Relaxed surfaces of TiRe2B4 (Immm)

Miller indices refer to the conventional cell with roughly a = 3.0 Å, b = 3.1 Å, c = 14.0 Å. A slab's termination, or an adsorbate's site, needn't be the most stable one. Unless it was free, the lattice is the bulk crystal's, which may come from another functional.

A (001) slab (8 B, 4 Re and 2 Ti atoms), relaxed in r2SCAN:
14
Lattice="2.9993 0 0 0 3.06 0 0 0 26.8832" pbc="T T F"
Re 1.5 0 7.472
B 0 1.53 7.954
B 1.5 1.53 9.013
Ti 0 0 9.901
B 1.5 1.53 10.788
B 0 1.53 11.728
Re 1.5 0 12.464
Re 0 1.53 14.419
B 1.5 0 15.156
B 0 0 16.096
Ti 1.5 1.53 16.983
B 0 0 17.87
B 1.5 0 18.929
Re 0 1.53 19.411

A (001) slab with B2Re2 beyond the crystal's formula (6 B, 4 Re and 1 Ti atoms), relaxed in r2SCAN:
11
Lattice="2.9993 0 0 0 3.06 0 0 0 25.2" pbc="T T F"
B 1.5 0 7.662
Re 0 1.53 8.058
Re 1.5 0 10.041
B 0 1.53 10.77
B 1.5 1.53 11.716
Ti 0 0 12.6
B 1.5 1.53 13.484
B 0 1.53 14.43
Re 1.5 0 15.159
Re 0 1.53 17.142
B 1.5 0 17.538

A (001) slab with B2Re4 beyond the crystal's formula (18 B, 12 Re and 4 Ti atoms), relaxed in r2SCAN:
34
Lattice="3.06 0 0 0 5.9985 0 0 0 32.2764" pbc="T T F"
B 0 1.529 7.889
B 0 4.468 7.885
Re 1.53 5.997 8.232
Re 1.53 2.999 8.408
Re 0 1.329 10.187
Re 0 4.667 10.184
B 1.53 2.997 10.71
B 1.53 1.501 11.74
B 1.53 4.493 11.737
Ti 0 2.998 12.601
Ti 0 5.996 12.653
B 1.53 1.492 13.491
B 1.53 4.502 13.483
B 1.53 2.994 14.421
B 1.53 0.001 14.466
Re 0 4.452 15.148
Re 0 1.544 15.167
Re 1.53 3.046 17.128
Re 1.53 5.955 17.109
B 0 1.498 17.81
B 0 4.504 17.855
B 0 0.008 18.785
B 0 2.996 18.793
Ti 1.53 1.503 19.623
Ti 1.53 4.501 19.675
B 0 3.005 20.539
B 0 5.997 20.536
B 0 4.501 21.566
Re 1.53 0.17 22.089
Re 1.53 2.832 22.092
Re 0 4.499 23.868
Re 0 1.501 24.044
B 1.53 3.03 24.391
B 1.53 5.969 24.387
